Relaxed structures from a DFT study of interstitial O near the interface of amorphous Al2O3 on amorphous InGaZn4O7

They can include metastable forms and reference structures, such as a clean host or a free molecule. Learned potentials proposed many of the starting structures, and made any amorphous part.

A periodic cell (Al52Ga11In11O156Zn44, charge -2), relaxed in r2SCAN:
274
Lattice="11 0 0 0 11 0 0 0 25.5228" pbc="T T T"
Zn 3.578 4.427 0.102
O 5.562 4.026 0.235
O 8.531 7.733 0.22
Al 10.761 4.682 0.444
Zn 2.285 7.054 0.391
Zn 10.499 7.929 0.382
Zn 5.072 8.675 0.363
Ga 6.495 0.469 0.579
In 7.464 5.768 0.561
O 6.908 9.694 0.628
O 3.19 8.951 0.768
Zn 8.558 2.365 1.298
O 6.008 7.185 1.432
O 2.991 5.668 1.471
O 3.869 1.924 1.649
O 10.367 1.691 1.739
O 7.747 4.048 2.073
O 0.893 7.678 2.129
In 7.726 8.45 2.138
O 6.754 1.398 2.157
In 5.679 3.237 2.274
O 10.825 4.622 2.253
Zn 4.466 6.555 2.402
Zn 10.647 0.019 2.618
Zn 1.38 5.796 2.633
Zn 2.37 8.966 2.601
O 8.764 6.758 2.811
O 9.52 9.475 2.904
Ga 3.003 1.024 3.009
O 1.621 10.742 2.999
Zn 0.307 2.821 3.079
O 4.854 4.912 3.348
Zn 10.447 7.756 3.502
In 8.966 4.854 3.637
O 3.787 7.961 3.629
O 6.934 9.617 3.662
O 4.326 0.039 3.828
O 2.122 2.477 3.819
Zn 6.254 0.645 3.873
O 5.426 2.555 4.406
Zn 5.281 8.955 4.448
O 1.965 5.504 4.5
Ga 8.659 10.077 4.569
O 10.271 0.239 4.739
O 10.203 3.374 4.72
In 3.429 3.86 4.677
Zn 5.748 5.768 4.845
O 0.911 8.436 4.862
Zn 1.031 10.406 4.99
Zn 2.597 7.351 5.083
O 9.974 6.314 5.171
O 7.655 0.484 5.342
O 7.563 5.023 5.274
O 6.359 7.401 5.587
Zn 4.235 0.51 5.715
In 0.385 4.82 5.769
O 8.93 8.691 5.779
Zn 9.436 1.641 5.864
Ga 8.153 6.892 5.887
O 4.642 4.694 6.117
O 2.37 0.183 6.192
In 6.439 3.26 6.176
O 5.077 9.78 6.197
In 10.761 7.96 6.593
O 1.839 3.561 6.67
O 3.263 7.74 6.854
Zn 6.649 10.825 6.889
O 5.37 1.472 7.032
Zn 1.504 1.641 7.009
O 8.196 2.484 7.14
Zn 5.331 8.173 7.244
Zn 2.744 9.59 7.439
O 0.602 6.158 7.469
O 10.697 1.47 7.6
O 8.723 6.919 7.74
O 0.772 9.347 7.697
Zn 4.687 5.146 7.992
O 6.256 4.057 8.22
Zn 2.337 6.812 8.252
O 6.762 9.669 8.437
Zn 9.704 2.873 8.53
Ga 1.991 3.825 8.526
O 5.605 6.786 8.547
Zn 4.236 1.169 8.572
Zn 0.046 10.841 8.645
Zn 6.987 2.351 8.774
Zn 7.322 5.65 8.821
O 2.566 2.101 8.891
Zn 10.267 5.732 8.943
O 3.846 10.286 8.921
O 3.126 5.113 9.14
In 8.341 8.528 9.129
O 8.806 4.488 9.335
O 0.408 3.983 9.422
O 9.507 10.148 9.712
O 5.689 1.399 9.93
O 2.449 7.674 9.923
O 8.557 2.052 10.061
Zn 5.707 10.242 10.083
O 10.464 7.12 10.283
O 1.175 10.97 10.268
O 7.546 7.102 10.427
Zn 5.536 7.287 10.408
In 2.856 9.603 10.694
Ga 8.562 0.39 10.832
In 2.154 1.695 10.982
Ga 8.425 3.684 11.091
Ga 1.106 7.249 11.073
Zn 3.483 5.111 11.218
O 4.79 8.855 11.266
Ga 5.414 2.475 11.391
O 6.606 3.905 11.352
Zn 0.417 4.39 11.37
Zn 10.786 9.979 11.402
O 7.168 10.402 11.379
O 3.711 3.183 11.498
Zn 8.995 6.952 11.736
O 3.492 0.307 11.829
O 9.612 4.921 11.839
O 4.956 6.14 11.951
O 1.2 8.812 12.04
O 1.714 5.746 12.054
O 9.798 0.439 12.177
O 0.744 2.663 12.18
O 9.405 8.663 12.645
Zn 6.477 5.296 12.788
O 8.455 2.631 12.873
Zn 4.758 7.843 12.994
Zn 7.741 9.581 13.024
O 5.64 1.627 13.131
Ga 10.191 1.989 13.144
Al 4.141 0.513 13.427
O 8.017 6.231 13.601
Zn 0.021 8.584 13.684
Zn 9.667 5.251 13.787
O 3.016 7.513 13.861
Al 1.995 6.05 14.007
Ga 7.129 2.409 14.12
Zn 4.332 3.24 14.101
O 6.373 8.321 14.113
Zn 1.593 2.653 14.153
O 2.741 4.404 14.209
O 0.195 6.659 14.172
O 3.214 1.633 14.316
O 6.209 4.064 14.347
O 4.258 9.963 14.349
O 0.21 1.211 14.412
O 10.511 3.694 14.404
O 7.229 10.65 14.603
O 1.262 9.6 14.832
Al 2.881 8.89 14.943
Al 7.605 7.301 14.98
Al 5.828 9.754 15.283
Al 0.378 10.964 15.558
O 7.829 1.883 15.762
O 9.129 7.759 15.831
O 1.767 5.979 15.915
Al 8.158 0.171 15.984
O 4.343 5.682 15.989
Al 0.129 6.714 16.009
O 9.727 10.37 15.967
Al 10.767 3.738 16.125
Al 2.935 4.458 16.122
Al 5.911 4.767 16.077
O 1.507 3.227 16.243
O 4.618 3.231 16.169
O 6.808 6.371 16.211
O 5.359 0.131 16.577
O 10.123 5.377 16.596
O 3.217 8.381 16.586
O 6.51 8.906 16.703
O 0.925 0.518 17.049
O 7.426 4.142 17.009
Al 9.74 8.923 17.012
Al 4.856 1.762 17.123
O 0.355 8.169 17.061
O 9.869 2.82 17.266
Al 3.579 6.481 17.429
Al 1.643 1.973 17.53
Al 7.976 2.489 17.555
Al 8.607 5.317 17.597
O 7.781 0.053 17.731
Al 6.492 7.435 17.798
Al 1.94 8.622 17.828
O 3.303 1.497 17.939
O 3.05 4.744 17.896
Al 6.136 10.251 18.025
O 6.182 2.323 18.21
O 5.107 6.474 18.41
O 7.866 6.588 18.56
O 2.464 7.18 18.627
O 9.454 9.357 18.709
O 2.219 10.009 18.831
O 1.126 2.938 18.908
O 5.948 8.776 19.037
O 8.787 1.897 19.146
Al 10.24 3.018 19.142
O 9.245 4.542 19.127
O 5.103 0.112 19.349
Al 8.967 0.121 19.302
Al 3.344 0.304 19.264
Al 2.536 4.194 19.46
Al 5.763 3.088 19.732
O 3.966 3.151 20.05
O 6.529 4.675 20.088
O 1.182 5.272 20.108
Al 5.265 5.927 20.088
O 0.699 8.367 20.14
Al 9.949 8.43 20.148
O 10.709 0.272 20.197
Al 8.255 5.48 20.261
Al 2.057 6.967 20.342
Al 1.158 10.13 20.414
O 7.681 10.694 20.49
O 3.624 5.626 20.612
O 9.228 6.945 20.617
Al 5.054 8.649 20.565
O 2.435 0.42 20.776
O 3.314 8.367 20.941
Al 6.113 0.368 20.952
O 10.603 3.01 20.964
O 5.878 2.088 21.145
O 5.911 7.169 21.175
Al 0.679 4.299 21.468
Al 10.729 1.404 21.713
O 9.568 9.238 21.658
O 5.294 9.963 21.675
Al 4.194 2.702 21.848
O 2.344 3.743 22.05
O 1.888 6.677 22.137
O 8.653 5.216 22.154
Al 8.325 10.407 22.195
O 9.155 0.959 22.28
O 0.953 10.087 22.347
Al 9.062 6.967 22.379
Al 3.385 5.408 22.495
Al 2.358 0.354 22.583
O 3.981 1.159 22.72
O 4.774 4.164 22.739
Al 2.991 8.137 22.732
O 6.833 0.32 22.967
O 1.086 1.651 22.962
O 0.109 4.716 23.096
O 4.247 6.925 23.111
Al 5.997 7.237 23.076
O 7.706 7.819 23.053
O 10.492 7.45 23.284
Al 10.564 9.297 23.302
Al 5.082 10.613 23.384
O 7.446 3.277 23.508
Al 9.164 4.103 23.533
O 3.268 9.879 23.464
Al 8.171 1.631 23.657
Al 0.927 6.375 23.686
Al 1.722 3.468 23.834
O 8.913 9.928 23.901
Al 6.035 4.186 23.982
O 9.751 2.492 24.071
O 2.45 5.214 24.098
O 5.808 8.867 24.08
O 6.473 5.876 24.177
O 1.982 7.916 24.224
O 3.212 2.823 24.619
Al 7.68 8.869 24.579
O 0.248 9.523 25.029
Al 2.068 9.653 24.969
O 4.935 0.377 25.109
Zn 0.194 1.577 25.153
O 9.15 4.814 25.222
O 2.026 0.429 25.348
O 7.893 1.308 25.368
O 0.838 3.428 25.423
Al 3.502 1.386 25.508
O 0.422 6.232 25.467

A periodic cell (Al52Ga11In11O156Zn44, charge -1, net moment 1 μB), relaxed in r2SCAN:
274
Lattice="11 0 0 0 11 0 0 0 25.5228" pbc="T T T"
Al 3.591 1.371 0.037
Zn 0.478 1.381 0.076
Zn 3.548 4.409 0.076
O 5.507 3.975 0.23
O 8.562 7.742 0.188
Al 10.716 4.63 0.393
Zn 2.273 6.998 0.374
Zn 10.526 7.936 0.395
Zn 5.099 8.647 0.372
Ga 6.586 0.479 0.564
In 7.541 5.791 0.6
O 6.97 9.707 0.612
O 3.217 8.882 0.781
Zn 8.583 2.335 1.389
O 6.023 7.186 1.439
O 2.982 5.631 1.467
O 3.92 1.903 1.698
O 10.41 1.604 1.796
O 7.753 4.019 2.075
O 0.882 7.649 2.1
In 7.742 8.441 2.134
O 6.82 1.385 2.158
O 10.837 4.538 2.196
In 5.686 3.223 2.283
Zn 4.469 6.532 2.389
Zn 1.357 5.754 2.609
Zn 2.374 8.924 2.612
O 8.756 6.662 2.65
Zn 10.688 10.944 2.745
O 9.53 9.409 2.943
Ga 3.035 0.984 3.046
O 1.655 10.702 3.04
Zn 0.326 2.803 3.14
O 4.857 4.898 3.349
Zn 10.458 7.698 3.504
In 8.956 4.835 3.644
O 3.795 7.929 3.628
O 6.947 9.594 3.662
O 4.373 0.005 3.835
O 2.143 2.449 3.823
Zn 6.287 0.636 3.875
O 5.455 2.536 4.404
Zn 5.274 8.954 4.448
O 1.953 5.482 4.475
Ga 8.652 10.038 4.595
O 10.203 3.368 4.718
In 3.428 3.852 4.684
O 10.286 0.194 4.776
Zn 5.74 5.762 4.849
O 0.919 8.397 4.85
O 9.961 6.312 5.1
Zn 2.606 7.322 5.082
Zn 1.048 10.355 5.095
O 7.564 5.019 5.279
O 7.67 0.46 5.355
O 6.36 7.391 5.585
Zn 4.278 0.516 5.72
In 0.382 4.824 5.766
O 8.923 8.664 5.804
Zn 9.443 1.603 5.897
Ga 8.141 6.873 5.914
O 4.645 4.679 6.118
O 2.417 0.213 6.19
In 6.449 3.251 6.184
O 5.087 9.77 6.206
In 10.763 7.959 6.593
O 1.844 3.573 6.664
O 3.27 7.735 6.845
Zn 6.66 10.812 6.91
O 5.397 1.467 7.042
Zn 1.525 1.646 7.018
O 8.209 2.482 7.142
Zn 5.349 8.165 7.252
O 0.595 6.167 7.448
Zn 2.788 9.595 7.433
O 10.714 1.483 7.596
O 0.781 9.432 7.575
O 8.739 6.899 7.745
Zn 4.694 5.134 7.996
O 6.264 4.051 8.22
Zn 2.351 6.804 8.239
O 6.776 9.643 8.442
Zn 9.718 2.877 8.537
Ga 1.997 3.831 8.524
O 5.609 6.776 8.548
Zn 4.251 1.178 8.58
Zn 0.058 10.848 8.643
Zn 7.005 2.352 8.783
Zn 7.321 5.64 8.843
O 2.578 2.111 8.888
Zn 10.265 5.733 8.944
O 3.863 10.294 8.923
O 3.128 5.123 9.137
In 8.364 8.518 9.149
O 8.811 4.484 9.34
O 0.414 4.001 9.414
O 9.526 10.151 9.706
O 5.705 1.4 9.934
O 2.414 7.709 9.886
O 8.573 2.052 10.066
Zn 5.718 10.239 10.084
O 10.454 7.145 10.261
O 1.184 10.976 10.261
O 7.548 7.092 10.431
Zn 5.54 7.288 10.406
In 2.864 9.611 10.694
Ga 8.574 0.388 10.831
In 2.163 1.702 10.981
Ga 8.438 3.688 11.099
Ga 1.098 7.265 11.059
Zn 3.484 5.117 11.224
O 6.617 3.914 11.347
O 4.79 8.854 11.26
Ga 5.426 2.483 11.387
Zn 0.425 4.402 11.369
Zn 10.8 9.992 11.406
O 7.186 10.386 11.369
O 3.721 3.191 11.501
Zn 8.999 6.956 11.74
O 3.502 0.317 11.822
O 9.621 4.939 11.837
O 1.716 5.768 12.045
O 4.958 6.144 11.95
O 1.207 8.819 12.039
O 9.801 0.441 12.184
O 0.748 2.673 12.167
O 9.415 8.662 12.646
Zn 6.487 5.309 12.778
O 8.468 2.646 12.873
Zn 4.761 7.848 12.991
Zn 7.754 9.584 13.026
O 5.653 1.635 13.127
Ga 10.201 1.997 13.137
Al 4.147 0.53 13.421
O 8.022 6.24 13.608
Zn 0.029 8.594 13.686
Zn 9.679 5.272 13.789
O 3.023 7.53 13.862
Al 2.007 6.069 14.01
Ga 7.135 2.425 14.114
Zn 1.598 2.678 14.147
Zn 4.335 3.261 14.074
O 6.369 8.324 14.113
O 2.747 4.427 14.21
O 0.213 6.674 14.192
O 3.22 1.657 14.303
O 6.211 4.077 14.337
O 4.258 9.98 14.339
O 0.224 1.234 14.41
O 10.53 3.716 14.394
O 7.235 10.645 14.606
O 1.265 9.619 14.831
Al 2.884 8.911 14.936
Al 7.604 7.313 14.98
Al 5.82 9.763 15.27
Al 0.389 10.989 15.555
O 7.828 1.893 15.758
O 9.103 7.799 15.843
O 1.8 6.002 15.94
Al 8.161 0.183 15.978
O 4.36 5.701 15.994
Al 0.163 6.723 16.024
O 9.738 10.401 15.964
Al 10.773 3.762 16.115
Al 2.96 4.461 16.126
Al 5.916 4.778 16.064
O 1.513 3.251 16.243
O 4.615 3.25 16.156
O 6.838 6.375 16.231
O 5.356 0.151 16.562
O 10.121 5.404 16.585
O 3.218 8.404 16.581
O 6.449 8.907 16.705
O 7.42 4.15 16.994
Al 9.75 8.953 17.001
O 0.931 0.536 17.052
Al 4.857 1.781 17.103
O 0.357 8.188 17.062
O 9.872 2.846 17.252
Al 3.563 6.498 17.417
Al 1.643 1.997 17.525
Al 7.981 2.514 17.539
Al 8.581 5.354 17.561
O 7.775 0.042 17.726
Al 6.471 7.454 17.806
Al 1.945 8.644 17.82
O 3.307 1.525 17.932
O 3.069 4.748 17.907
Al 6.125 10.254 17.999
O 6.182 2.331 18.2
O 5.079 6.525 18.425
O 7.837 6.599 18.576
O 2.462 7.203 18.625
O 9.479 9.399 18.702
O 2.227 10.028 18.826
O 1.122 2.953 18.909
O 8.796 1.91 19.123
Al 10.23 3.059 19.119
O 9.219 4.571 19.102
O 5.986 8.806 19.066
Al 3.347 0.327 19.243
O 5.105 0.123 19.332
Al 8.973 0.141 19.279
Al 2.529 4.204 19.468
Al 5.758 3.103 19.714
O 3.962 3.146 20.072
O 6.495 4.692 20.064
O 1.167 5.306 20.076
Al 5.232 5.937 20.088
O 0.72 8.394 20.141
Al 9.979 8.475 20.131
O 10.721 0.289 20.224
Al 8.22 5.558 20.199
Al 2.052 6.979 20.336
Al 1.183 10.144 20.411
O 7.721 10.751 20.521
O 3.599 5.618 20.625
O 9.277 6.981 20.571
Al 5.064 8.656 20.576
O 2.465 0.426 20.771
Al 6.11 0.369 20.892
O 10.585 3.048 20.948
O 3.326 8.371 20.962
O 5.897 2.088 21.132
O 5.891 7.167 21.191
Al 0.632 4.368 21.441
Al 10.764 1.447 21.69
O 9.572 9.258 21.66
O 5.322 9.984 21.676
Al 4.242 2.679 21.841
O 2.262 3.764 22.04
O 8.513 5.331 22.087
O 1.868 6.677 22.141
Al 8.348 10.44 22.218
O 9.162 1.058 22.297
Al 9.051 7.067 22.321
O 0.988 10.068 22.342
Al 3.328 5.383 22.506
Al 2.385 0.333 22.564
O 3.997 1.159 22.74
Al 2.981 8.118 22.743
O 4.717 4.143 22.783
O 1.118 1.621 22.947
O 6.855 0.342 23.006
O 10.96 4.824 23.012
O 7.684 7.87 23.031
O 4.226 6.892 23.143
Al 5.985 7.237 23.091
O 10.469 7.492 23.293
Al 10.596 9.322 23.314
Al 9.069 4.221 23.378
Al 5.102 10.61 23.393
O 7.379 3.327 23.461
O 3.278 9.876 23.493
Al 8.035 1.683 23.625
Al 0.868 6.364 23.67
O 9.734 2.536 23.759
Al 1.681 3.333 23.784
O 8.944 9.959 23.901
Al 5.992 4.227 24.016
O 2.358 5.147 24.099
O 5.801 8.879 24.089
O 6.477 5.901 24.226
O 1.961 7.896 24.235
Al 7.705 8.883 24.567
O 3.117 2.765 24.689
O 0.286 9.567 25.047
Al 2.115 9.607 25
O 5.011 0.398 25.113
O 9.11 4.698 25.155
O 0.629 3.281 25.277
O 7.968 1.389 25.354
O 2.139 0.359 25.504
O 0.373 6.188 25.451

A periodic cell (Al52Ga11In11O156Zn44), relaxed in r2SCAN:
274
Lattice="11 0 0 0 11 0 0 0 25.5228" pbc="T T T"
Al 3.6 1.362 0.057
Zn 3.475 4.388 0.112
Zn 0.517 1.324 0.2
O 8.581 7.761 0.172
O 5.431 3.984 0.269
Al 10.691 4.559 0.346
Zn 2.234 6.992 0.392
Zn 10.53 7.93 0.416
Zn 5.1 8.585 0.363
In 7.602 5.791 0.625
O 6.974 9.692 0.626
Ga 6.529 0.438 0.706
O 3.218 8.855 0.778
O 6.018 7.174 1.444
Zn 8.581 2.284 1.528
O 2.95 5.627 1.478
O 3.932 1.866 1.719
O 10.402 1.551 1.85
O 7.733 3.978 2.093
O 10.837 4.472 2.146
O 0.867 7.631 2.08
In 7.735 8.414 2.148
O 6.805 1.366 2.262
In 5.663 3.22 2.32
Zn 4.462 6.513 2.39
O 8.713 6.577 2.539
Zn 1.318 5.715 2.603
Zn 2.377 8.909 2.627
Zn 10.71 10.89 2.815
O 9.527 9.357 2.968
O 1.662 10.678 3.05
Ga 3.032 0.959 3.08
Zn 0.324 2.784 3.169
O 4.834 4.891 3.369
Zn 10.486 7.687 3.529
O 3.791 7.912 3.629
In 8.929 4.82 3.654
O 6.945 9.572 3.673
O 2.142 2.439 3.824
O 4.376 10.98 3.856
Zn 6.27 0.629 3.965
O 5.411 2.531 4.446
O 1.93 5.471 4.464
Zn 5.255 8.955 4.462
Ga 8.633 10.011 4.615
O 10.188 3.367 4.717
In 3.406 3.845 4.718
O 10.27 0.164 4.804
Zn 5.712 5.767 4.866
O 0.916 8.374 4.854
O 9.941 6.31 5.045
Zn 2.601 7.304 5.083
Zn 1.012 10.32 5.227
O 7.546 5.024 5.288
O 7.665 0.433 5.391
O 6.345 7.394 5.593
Zn 4.288 0.535 5.739
In 0.364 4.825 5.761
O 8.911 8.644 5.821
Zn 9.43 1.582 5.92
Ga 8.118 6.867 5.931
O 4.63 4.687 6.139
O 2.436 0.244 6.192
In 6.436 3.261 6.208
O 5.072 9.77 6.225
In 10.747 7.946 6.607
O 1.842 3.586 6.659
O 3.265 7.737 6.839
Zn 6.652 10.797 6.948
Zn 1.529 1.659 7.029
O 5.416 1.463 7.068
O 8.207 2.493 7.142
Zn 5.353 8.164 7.266
O 0.584 6.166 7.435
Zn 2.82 9.605 7.424
O 0.771 9.507 7.455
O 10.715 1.494 7.593
O 8.749 6.888 7.746
Zn 4.691 5.131 8.018
O 6.255 4.044 8.242
Zn 2.357 6.796 8.226
Zn 9.719 2.882 8.538
Ga 1.995 3.842 8.523
O 6.774 9.613 8.458
Zn 4.254 1.185 8.595
O 5.61 6.77 8.554
Zn 0.062 10.853 8.635
Zn 7.011 2.343 8.788
O 2.583 2.125 8.885
Zn 7.314 5.632 8.864
Zn 10.259 5.729 8.948
O 3.867 10.301 8.927
O 3.118 5.135 9.148
In 8.376 8.507 9.167
O 8.808 4.479 9.343
O 0.411 4.01 9.41
O 9.537 10.151 9.696
O 2.375 7.745 9.846
O 5.713 1.393 9.944
O 8.581 2.049 10.069
Zn 5.722 10.236 10.094
O 10.442 7.164 10.242
O 1.19 10.979 10.246
O 7.546 7.081 10.437
Zn 5.542 7.29 10.408
In 2.869 9.616 10.696
Ga 8.584 0.385 10.828
In 2.17 1.704 10.974
Ga 1.09 7.275 11.041
Ga 8.447 3.688 11.101
Zn 3.487 5.116 11.233
O 6.627 3.916 11.348
O 4.788 8.852 11.26
Ga 5.437 2.487 11.387
Zn 0.431 4.406 11.367
Zn 10.812 10.001 11.399
O 7.202 10.375 11.366
O 3.731 3.192 11.506
Zn 9.001 6.958 11.742
O 3.502 0.322 11.823
O 9.629 4.95 11.83
O 1.716 5.783 12.032
O 4.962 6.145 11.951
O 1.212 8.822 12.032
O 9.81 0.439 12.185
O 0.757 2.675 12.158
O 9.422 8.661 12.644
Zn 6.5 5.318 12.769
O 8.483 2.652 12.875
Zn 4.772 7.848 12.989
Zn 7.768 9.588 13.028
O 5.665 1.639 13.128
Ga 10.214 1.999 13.13
Al 4.152 0.544 13.418
O 8.031 6.247 13.609
Zn 0.037 8.603 13.678
Zn 9.694 5.291 13.78
O 3.031 7.543 13.852
Al 2.019 6.085 13.995
Ga 7.146 2.433 14.109
Zn 1.611 2.696 14.129
Zn 4.348 3.275 14.052
O 6.37 8.324 14.118
O 2.769 4.45 14.198
O 0.231 6.688 14.195
O 3.231 1.675 14.302
O 6.226 4.087 14.329
O 4.265 9.994 14.332
O 0.23 1.255 14.418
O 10.561 3.739 14.369
O 7.249 10.637 14.612
O 1.271 9.628 14.819
Al 2.891 8.926 14.92
Al 7.615 7.324 14.975
Al 5.821 9.767 15.261
Al 0.404 10.998 15.549
O 7.833 1.895 15.759
O 9.096 7.834 15.845
O 1.828 6.017 15.942
Al 8.169 0.188 15.979
O 4.391 5.725 15.989
Al 0.194 6.735 16.023
O 9.755 10.427 15.989
O 4.631 3.27 16.145
Al 10.796 3.792 16.087
Al 2.989 4.476 16.112
Al 5.932 4.786 16.05
O 1.534 3.272 16.223
O 6.89 6.374 16.249
O 5.365 0.169 16.554
O 10.125 5.429 16.562
O 3.231 8.418 16.565
O 6.408 8.908 16.71
O 0.986 0.524 17.041
O 7.425 4.157 16.983
Al 9.763 8.965 17.005
Al 4.878 1.8 17.088
O 0.37 8.203 17.058
O 9.896 2.871 17.217
Al 3.574 6.518 17.402
Al 1.667 2.008 17.486
Al 8 2.538 17.52
Al 8.56 5.403 17.51
O 7.774 0.028 17.729
Al 6.476 7.478 17.817
Al 1.965 8.656 17.798
O 3.329 1.548 17.922
O 3.1 4.762 17.898
Al 6.116 10.26 17.983
O 6.199 2.339 18.201
O 5.078 6.566 18.433
O 7.841 6.625 18.583
O 2.474 7.219 18.616
O 9.476 9.395 18.711
O 2.272 10.014 18.838
O 1.148 2.958 18.875
O 8.841 1.917 19.083
Al 10.248 3.102 19.059
O 9.217 4.599 19.067
O 6.016 8.839 19.093
Al 8.988 0.147 19.236
Al 3.349 0.356 19.229
O 5.107 0.142 19.329
Al 2.533 4.205 19.443
Al 5.759 3.125 19.701
O 6.483 4.716 20.048
O 1.168 5.316 20.04
O 10.787 0.261 20.148
O 3.965 3.153 20.08
Al 5.221 5.961 20.09
O 0.714 8.366 20.14
Al 8.21 5.583 20.157
Al 9.972 8.492 20.156
Al 2.049 6.971 20.318
Al 1.239 10.083 20.401
O 3.59 5.633 20.627
O 9.246 7.009 20.609
Al 5.065 8.679 20.585
O 7.782 10.86 20.56
Al 6.122 0.393 20.849
O 2.449 0.459 20.763
O 10.641 3.062 20.878
O 3.317 8.397 20.979
O 5.917 2.112 21.133
O 5.874 7.186 21.207
Al 0.63 4.404 21.418
Al 0.037 1.456 21.474
O 9.611 9.355 21.657
O 5.362 10.016 21.679
Al 4.264 2.686 21.842
O 2.238 3.78 22.028
O 8.462 5.292 22.054
O 1.84 6.653 22.136
O 9.438 1.163 22.247
Al 8.407 10.533 22.236
O 1.043 10.032 22.326
Al 9.02 7.004 22.351
Al 3.297 5.382 22.507
Al 2.421 0.309 22.565
O 4.021 1.157 22.739
Al 2.955 8.109 22.748
O 4.682 4.154 22.807
O 1.164 1.618 22.892
O 6.899 0.396 23
O 10.877 4.762 22.986
O 7.691 7.869 23.044
Al 5.974 7.263 23.1
O 4.207 6.892 23.155
Al 9.021 4.165 23.308
O 10.454 7.484 23.268
Al 10.609 9.321 23.299
O 9.398 2.135 23.367
Al 5.096 10.596 23.401
O 7.275 3.402 23.543
O 3.294 9.867 23.507
Al 0.837 6.341 23.675
Al 7.678 1.75 23.817
Al 1.669 3.285 23.761
O 8.95 10.012 23.894
Al 5.895 4.319 24.091
O 2.301 5.115 24.097
O 5.807 8.911 24.083
O 1.94 7.877 24.237
O 6.449 5.961 24.282
Al 7.725 8.902 24.566
O 3.077 2.746 24.718
O 0.288 9.564 25.034
Al 2.117 9.587 25.011
O 5.041 0.428 25.107
O 9.088 4.59 25.092
O 0.502 3.168 25.162
O 0.323 6.144 25.434
O 2.159 0.334 25.517
O 7.868 1.427 25.478
